Relaxed point defects in MgTiO3 (R-3)

Each is one defect in a periodic cell, named by the atoms that it adds and removes. Nearby atoms may have rearranged, and its site needn't be the most stable one. Unless it was free, the lattice is the bulk crystal's, which may come from another functional.

Rh in place of one Ti atom (Mg16O48RhTi15, charge +2, atomic moments summing to 2.7 μB), loosely relaxed in HSE06:
80
Lattice="-5.0537 -8.7533 0 -10.1075 0 0 -5.0537 -2.9178 -9.2528" pbc="T T T"
Ti -15.16 -8.753 -8.936
Ti -10.118 -8.751 -8.939
Ti -12.626 -4.368 -8.941
Ti -7.576 -4.388 -8.939
O -9.417 -7.212 -8.168
O -11.643 -5.745 -8.168
O -9.26 -4.549 -8.168
O -14.176 -10.121 -8.14
O -9.123 -10.103 -8.139
O -16.837 -8.921 -8.14
O -11.781 -8.934 -8.129
O -14.469 -7.216 -8.141
O -6.585 -5.736 -8.128
O -14.294 -4.551 -8.139
O -6.902 -2.85 -8.139
O -11.955 -2.836 -8.128
Mg -12.635 -7.292 -7.267
Mg -7.582 -7.295 -7.266
Mg -10.106 -2.917 -7.267
Mg -5.053 -2.917 -7.328
Mg -17.681 -10.191 -6.651
Mg -12.653 -10.216 -6.651
Mg -15.145 -5.849 -6.651
Mg -10.107 -5.835 -6.712
O -11.087 -7.367 -5.754
O -8.29 -5.917 -5.753
O -10.945 -4.221 -5.754
O -15.842 -10.299 -5.713
O -10.797 -10.307 -5.708
O -13.479 -8.571 -5.715
O -8.434 -8.584 -5.711
O -16.159 -7.387 -5.716
O -13.325 -5.909 -5.709
O -5.888 -4.196 -5.708
O -13.636 -3 -5.709
O -8.565 -3.011 -5.712
Ti -15.161 -8.75 -4.934
Ti -10.12 -8.651 -4.93
Ti -12.539 -4.414 -4.93
Ti -7.664 -4.437 -4.93
Rh -5.054 -2.919 -4.449
Ti -12.678 -7.303 -4.314
Ti -7.55 -7.33 -4.314
Ti -10.092 -2.874 -4.314
O -11.632 -8.653 -3.531
O -6.591 -8.671 -3.507
O -14.321 -7.462 -3.507
O -9.27 -7.5 -3.529
O -11.967 -5.728 -3.529
O -6.906 -5.747 -3.533
O -9.084 -4.278 -3.529
O -4.155 -4.259 -3.544
O -11.786 -3.104 -3.532
O -6.666 -3.026 -3.545
O -4.344 -1.47 -3.545
O -9.41 -1.373 -3.508
Mg -5.1 -5.865 -2.566
Mg -10.107 -5.835 -2.605
Mg -2.478 -1.483 -2.565
Mg -7.582 -1.405 -2.567
Mg -15.159 -8.752 -1.976
Mg -10.117 -8.707 -1.952
Mg -12.591 -4.389 -1.953
Mg -7.612 -4.405 -1.954
O -13.322 -8.821 -1.094
O -8.268 -8.842 -1.116
O -10.975 -7.098 -1.107
O -5.912 -7.127 -1.094
O -8.577 -5.954 -1.108
O -13.632 -5.923 -1.118
O -10.766 -4.449 -1.107
O -5.761 -4.449 -1.132
O -3.371 -2.764 -1.132
O -8.421 -2.738 -1.117
O -11.085 -1.555 -1.094
O -6.027 -1.536 -1.133
Ti -12.644 -7.276 -0.302
Ti -7.59 -7.308 -0.303
Ti -10.089 -2.916 -0.302
Ti -5.054 -2.916 -0.342

Rh in place of one Ti atom (Mg16O48RhTi15, charge +1, atomic moments summing to 1.9 μB), loosely relaxed in HSE06:
80
Lattice="-5.0537 -8.7533 0 -10.1075 0 0 -5.0537 -2.9178 -9.2528" pbc="T T T"
Ti -15.162 -8.75 -8.94
Ti -10.114 -8.743 -8.937
Ti -12.624 -4.372 -8.95
Ti -7.576 -4.382 -8.937
O -11.642 -5.738 -8.158
O -9.257 -4.546 -8.158
O -14.178 -10.119 -8.145
O -9.118 -10.11 -8.146
O -16.835 -8.915 -8.142
O -11.781 -8.928 -8.134
O -14.469 -7.214 -8.143
O -9.412 -7.21 -8.147
O -6.586 -5.732 -8.127
O -14.297 -4.546 -8.144
O -11.948 -2.837 -8.141
O -6.899 -2.843 -8.144
Mg -12.632 -7.29 -7.258
Mg -10.111 -2.919 -7.257
Mg -5.053 -2.906 -7.304
Mg -7.578 -7.287 -7.246
Mg -17.682 -10.189 -6.655
Mg -10.09 -5.824 -6.674
Mg -12.661 -10.214 -6.643
Mg -15.147 -5.842 -6.647
O -11.088 -7.37 -5.751
O -15.852 -10.292 -5.723
O -10.837 -10.277 -5.724
O -13.487 -8.574 -5.718
O -8.443 -8.584 -5.725
O -16.153 -7.386 -5.724
O -13.323 -5.921 -5.721
O -8.266 -5.899 -5.724
O -10.965 -4.217 -5.742
O -5.869 -4.182 -5.717
O -13.607 -2.999 -5.732
O -8.585 -3.018 -5.733
Ti -15.172 -8.75 -4.931
Ti -10.128 -8.685 -4.946
Ti -12.585 -4.421 -4.914
Ti -7.626 -4.369 -4.89
Rh -5.025 -2.916 -4.455
Ti -12.67 -7.311 -4.31
Ti -7.567 -7.302 -4.316
Ti -10.111 -2.889 -4.32
O -11.636 -8.657 -3.525
O -6.597 -8.669 -3.517
O -14.318 -7.466 -3.507
O -9.27 -7.503 -3.523
O -6.903 -5.773 -3.512
O -11.953 -5.749 -3.524
O -9.113 -4.28 -3.528
O -4.109 -4.314 -3.538
O -11.789 -3.1 -3.522
O -6.75 -3.097 -3.52
O -4.351 -1.471 -3.539
O -9.423 -1.38 -3.516
Mg -10.1 -5.838 -2.607
Mg -5.082 -5.839 -2.585
Mg -7.567 -1.462 -2.623
Mg -2.488 -1.475 -2.577
Mg -15.153 -8.753 -1.992
Mg -10.122 -8.72 -1.971
Mg -12.612 -4.385 -1.975
Mg -7.567 -4.376 -1.991
O -13.312 -8.825 -1.108
O -8.272 -8.835 -1.115
O -10.965 -7.104 -1.106
O -5.906 -7.128 -1.097
O -13.623 -5.925 -1.111
O -8.565 -5.933 -1.109
O -5.745 -4.459 -1.092
O -10.781 -4.448 -1.105
O -3.368 -2.755 -1.116
O -8.426 -2.742 -1.11
O -11.086 -1.549 -1.098
O -6.027 -1.545 -1.125
Ti -12.642 -7.284 -0.308
Ti -7.585 -7.297 -0.311
Ti -10.092 -2.913 -0.306
Ti -5.05 -2.915 -0.327

Rh in place of one Ti atom (Mg16O48RhTi15, atomic moments summing to 0.9 μB), loosely relaxed in HSE06:
80
Lattice="-5.0537 -8.7533 0 -10.1075 0 0 -5.0537 -2.9178 -9.2528" pbc="T T T"
Ti -15.162 -8.755 -8.931
Ti -10.107 -8.747 -8.936
Ti -12.631 -4.378 -8.938
Ti -7.586 -4.381 -8.928
O -14.183 -10.122 -8.134
O -9.121 -10.115 -8.14
O -16.838 -8.918 -8.132
O -11.784 -8.924 -8.138
O -14.469 -7.218 -8.136
O -9.42 -7.215 -8.132
O -11.647 -5.74 -8.137
O -6.592 -5.736 -8.124
O -14.305 -4.545 -8.137
O -9.259 -4.546 -8.132
O -11.952 -2.84 -8.133
O -6.897 -2.839 -8.14
Mg -5.064 -2.908 -7.271
Mg -12.627 -7.295 -7.23
Mg -7.585 -7.284 -7.223
Mg -10.121 -2.926 -7.224
Mg -17.679 -10.191 -6.643
Mg -12.669 -10.213 -6.642
Mg -15.147 -5.858 -6.635
Mg -10.109 -5.823 -6.616
O -15.85 -10.291 -5.722
O -10.849 -10.257 -5.747
O -13.488 -8.578 -5.722
O -8.438 -8.582 -5.723
O -16.15 -7.393 -5.72
O -11.086 -7.385 -5.714
O -13.313 -5.917 -5.727
O -8.264 -5.902 -5.71
O -10.975 -4.206 -5.698
O -5.87 -4.237 -5.716
O -13.623 -2.978 -5.733
O -8.572 -3.024 -5.736
Ti -15.161 -8.756 -4.916
Ti -10.101 -8.742 -4.914
Ti -12.667 -4.405 -4.871
Ti -7.59 -4.358 -4.899
Rh -5.047 -2.892 -4.455
Ti -12.627 -7.311 -4.306
Ti -7.574 -7.29 -4.303
Ti -10.128 -2.927 -4.314
O -11.638 -8.67 -3.504
O -6.593 -8.659 -3.506
O -14.302 -7.473 -3.509
O -9.253 -7.467 -3.503
O -11.932 -5.775 -3.509
O -6.891 -5.764 -3.5
O -9.112 -4.282 -3.508
O -4.014 -4.342 -3.499
O -11.779 -3.085 -3.493
O -6.756 -3.086 -3.524
O -9.424 -1.385 -3.517
O -4.323 -1.379 -3.524
Mg -10.101 -5.834 -2.595
Mg -5.046 -5.824 -2.615
Mg -7.58 -1.466 -2.616
Mg -2.518 -1.465 -2.59
Mg -15.157 -8.752 -2.006
Mg -10.107 -8.75 -1.995
Mg -12.644 -4.371 -1.994
Mg -7.563 -4.375 -1.999
O -13.32 -8.829 -1.099
O -8.271 -8.83 -1.095
O -10.958 -7.122 -1.091
O -5.905 -7.123 -1.099
O -13.619 -5.93 -1.093
O -8.564 -5.925 -1.092
O -5.738 -4.454 -1.088
O -10.798 -4.45 -1.091
O -8.431 -2.747 -1.096
O -3.372 -2.744 -1.079
O -11.09 -1.547 -1.092
O -6.037 -1.55 -1.1
Ti -12.639 -7.293 -0.3
Ti -7.577 -7.294 -0.303
Ti -10.106 -2.913 -0.3
Ti -5.054 -2.914 -0.3

Rh in place of one Ti atom (Mg16O48RhTi15, charge -1), loosely relaxed in HSE06:
80
Lattice="-5.0537 -8.7533 0 -10.1075 0 0 -5.0537 -2.9178 -9.2528" pbc="T T T"
Ti -15.16 -8.752 -8.93
Ti -10.105 -8.742 -8.934
Ti -12.628 -4.381 -8.934
Ti -7.59 -4.381 -8.934
O -9.121 -10.118 -8.15
O -14.312 -4.547 -8.151
O -6.89 -2.839 -8.151
O -14.185 -10.128 -8.136
O -16.841 -8.91 -8.138
O -11.785 -8.923 -8.142
O -14.457 -7.222 -8.136
O -9.419 -7.217 -8.123
O -11.647 -5.739 -8.126
O -6.594 -5.743 -8.142
O -9.256 -4.55 -8.125
O -11.942 -2.84 -8.142
Mg -12.609 -7.299 -7.202
Mg -7.586 -7.272 -7.203
Mg -10.123 -2.935 -7.202
Mg -5.053 -2.917 -7.248
Mg -17.663 -10.169 -6.646
Mg -12.684 -10.212 -6.644
Mg -15.136 -5.879 -6.645
Mg -10.107 -5.835 -6.558
O -10.87 -10.272 -5.781
O -5.88 -4.277 -5.78
O -13.568 -2.953 -5.781
O -15.844 -10.282 -5.735
O -13.491 -8.578 -5.731
O -8.444 -8.576 -5.73
O -16.144 -7.396 -5.734
O -11.087 -7.4 -5.684
O -13.311 -5.904 -5.732
O -8.261 -5.903 -5.686
O -10.969 -4.202 -5.684
O -8.564 -3.026 -5.728
Ti -15.163 -8.754 -4.912
Ti -10.083 -8.843 -4.876
Ti -12.725 -4.352 -4.877
Ti -7.511 -4.312 -4.875
Rh -5.052 -2.916 -4.507
Ti -12.595 -7.291 -4.312
Ti -7.602 -7.26 -4.313
Ti -10.123 -2.952 -4.312
O -11.649 -8.675 -3.496
O -6.592 -8.642 -3.514
O -14.295 -7.475 -3.513
O -9.244 -7.438 -3.488
O -11.927 -5.778 -3.489
O -6.876 -5.752 -3.495
O -4.019 -4.357 -3.502
O -9.149 -4.287 -3.489
O -11.796 -3.081 -3.496
O -6.818 -3.092 -3.503
O -9.432 -1.389 -3.513
O -4.319 -1.302 -3.502
Mg -10.108 -5.836 -2.592
Mg -5.038 -5.834 -2.622
Mg -7.585 -1.471 -2.621
Mg -2.531 -1.447 -2.622
Mg -15.16 -8.751 -2.029
Mg -10.105 -8.768 -2.013
Mg -12.647 -4.371 -2.01
Mg -7.57 -4.369 -2.011
O -13.326 -8.832 -1.102
O -8.272 -8.829 -1.089
O -10.953 -7.131 -1.088
O -5.902 -7.125 -1.1
O -13.618 -5.93 -1.088
O -8.562 -5.921 -1.085
O -10.805 -4.453 -1.086
O -5.741 -4.455 -1.082
O -8.432 -2.749 -1.088
O -3.378 -2.743 -1.078
O -6.041 -1.555 -1.08
O -11.091 -1.549 -1.103
Ti -12.636 -7.301 -0.304
Ti -7.573 -7.297 -0.303
Ti -10.111 -2.909 -0.304
Ti -5.055 -2.921 -0.287

Rh in place of one Ti atom (Mg16O48RhTi15, charge -3), loosely relaxed in HSE06:
80
Lattice="-5.0537 -8.7533 0 -10.1075 0 0 -5.0537 -2.9178 -9.2528" pbc="T T T"
Ti -15.173 -8.756 -8.925
Ti -10.093 -8.733 -8.913
Ti -12.625 -4.402 -8.938
Ti -7.596 -4.373 -8.919
O -11.806 -8.906 -8.183
O -14.455 -7.219 -8.161
O -9.401 -7.211 -8.17
O -11.643 -5.759 -8.188
O -6.601 -5.774 -8.193
O -14.318 -4.545 -8.172
O -9.266 -4.544 -8.173
O -11.927 -2.843 -8.162
O -6.896 -2.83 -8.151
O -14.202 -10.132 -8.137
O -9.118 -10.136 -8.138
O -16.841 -8.905 -8.123
Mg -12.611 -7.297 -7.213
Mg -7.59 -7.267 -7.194
Mg -10.129 -2.942 -7.192
Mg -5.068 -2.911 -7.057
Mg -15.139 -5.881 -6.664
Mg -17.682 -10.173 -6.62
Mg -12.699 -10.214 -6.641
Mg -10.103 -5.833 -6.602
O -10.88 -10.169 -5.907
O -5.983 -4.322 -5.935
O -13.516 -8.594 -5.763
O -16.127 -7.395 -5.769
O -13.31 -5.934 -5.794
O -13.537 -3.005 -5.843
O -15.867 -10.283 -5.739
O -8.447 -8.565 -5.739
O -11.11 -7.368 -5.724
O -8.271 -5.909 -5.712
O -10.962 -4.217 -5.702
O -8.585 -3.009 -5.719
Ti -10.162 -8.895 -4.931
Ti -15.175 -8.739 -4.923
Ti -12.791 -4.323 -4.92
Ti -7.386 -4.276 -4.893
Ti -12.589 -7.247 -4.344
Ti -7.683 -7.235 -4.348
Ti -10.133 -2.989 -4.34
O -11.687 -8.671 -3.539
O -6.593 -8.608 -3.523
O -14.29 -7.537 -3.517
O -9.24 -7.296 -3.467
O -11.839 -5.829 -3.493
O -6.881 -5.736 -3.524
O -14.059 -4.775 -3.517
O -11.902 -3.073 -3.523
O -6.794 -3.116 -3.484
O -9.453 -1.42 -3.516
O -9.375 -9.735 -3.425
O -9.182 -4.246 -3.448
Rh -4.651 -2.928 -3.435
Mg -7.577 -1.483 -2.671
Mg -5.112 -5.967 -2.598
Mg -10.092 -5.779 -2.572
Mg -2.495 -1.352 -2.596
Mg -15.135 -8.784 -2.054
Mg -10.129 -8.646 -2.006
Mg -12.626 -4.463 -2.041
Mg -7.584 -4.371 -2.047
O -13.329 -8.828 -1.109
O -8.281 -8.818 -1.06
O -5.898 -7.173 -1.105
O -10.97 -7.096 -1.069
O -8.561 -5.916 -1.081
O -5.779 -4.522 -1.081
O -10.809 -4.449 -1.093
O -3.3 -2.76 -1.113
O -8.43 -2.747 -1.096
O -11.078 -1.527 -1.114
O -6.062 -1.49 -1.106
O -13.628 -5.95 -1.049
Ti -5.048 -2.915 -0.479
Ti -12.661 -7.325 -0.27
Ti -7.558 -7.285 -0.293
Ti -10.115 -2.895 -0.31
